Relaxed structures: TeO2 on WSeTe

In the stack, the two sheets are strained by up to about 3% to share a cell.

The stack (O40Se15Te35W15), relaxed in r2SCAN+rVV10:
105
Lattice="12.0617 0 0 0.5799 12.2985 0 0 0 24.7925" pbc="T T F"
Se 5.111 0.268 6.986
Se 8.362 1.091 6.981
Se 11.619 1.912 6.985
Se 2.812 2.734 6.981
Se 6.067 3.549 6.982
Se 9.325 4.372 6.981
Se 0.516 5.191 6.984
Se 3.772 6.013 6.984
Se 7.024 6.834 6.986
Se 10.284 7.652 6.988
Se 1.474 8.472 6.985
Se 4.731 9.292 6.986
Se 7.982 10.112 6.984
Se 11.242 10.929 6.985
Se 2.433 11.75 6.982
W 12.056 0.003 8.612
W 3.25 0.825 8.607
W 6.503 1.642 8.612
W 9.758 2.462 8.61
W 0.954 3.282 8.612
W 4.209 4.1 8.611
W 7.461 4.919 8.608
W 10.72 5.74 8.613
W 1.912 6.561 8.611
W 5.164 7.384 8.616
W 8.421 8.205 8.612
W 11.679 9.023 8.619
W 2.873 9.841 8.612
W 6.126 10.66 8.618
W 9.381 11.48 8.611
Te 5.105 0.275 10.491
Te 8.36 1.09 10.482
Te 11.616 1.915 10.491
Te 2.814 2.735 10.486
Te 6.067 3.552 10.492
Te 9.317 4.37 10.482
Te 0.519 5.19 10.488
Te 3.769 6.007 10.484
Te 7.026 6.829 10.482
Te 10.279 7.649 10.486
Te 1.479 8.468 10.489
Te 4.727 9.292 10.498
Te 7.99 10.111 10.492
Te 11.241 10.934 10.495
Te 2.437 11.757 10.481
O 8.907 1.546 13.842
O 2.377 1.789 13.836
O 4.184 4.002 13.815
O 11.538 6.459 13.82
O 5.028 6.716 13.83
O 6.832 8.919 13.818
O 12.371 9.178 13.835
O 2.123 11.374 13.841
O 7.665 11.642 13.831
O 9.736 4.257 13.853
Te 0.755 0.729 14.388
Te 4.191 2.069 14.365
Te 8.112 3.195 14.388
Te 11.55 4.528 14.373
Te 3.404 5.655 14.38
Te 6.839 6.988 14.372
Te 10.754 8.112 14.384
Te 2.126 9.444 14.368
Te 6.046 10.57 14.378
Te 9.479 11.908 14.369
O 6.574 2.125 15.442
O 1.863 4.582 15.443
O 9.218 7.041 15.446
O 4.507 9.503 15.44
O 11.859 11.963 15.445
O 4.172 0.214 15.453
O 11.524 2.673 15.459
O 6.812 5.13 15.459
O 2.105 7.592 15.456
O 9.458 10.054 15.456
O 3.803 2.586 16.147
O 8.512 0.125 16.152
O 1.398 0.676 16.168
O 8.751 3.138 16.172
O 11.157 5.045 16.156
O 4.046 5.595 16.163
O 6.445 7.504 16.154
O 11.398 8.052 16.166
O 1.738 9.961 16.152
O 6.688 10.513 16.16
Te 3.785 0.729 17.239
Te 7.212 2.069 17.229
Te 11.137 3.189 17.244
Te 2.501 4.53 17.228
Te 6.429 5.647 17.244
Te 9.857 6.988 17.23
Te 1.719 8.11 17.241
Te 5.147 9.448 17.226
Te 9.071 10.568 17.241
Te 12.498 11.907 17.23
O 5.595 1.004 17.775
O 11.138 1.26 17.786
O 0.886 3.465 17.777
O 6.43 3.72 17.787
O 8.239 5.923 17.776
O 1.721 6.181 17.785
O 3.532 8.382 17.774
O 9.075 8.641 17.785
O 10.882 10.842 17.776
O 4.364 11.1 17.783
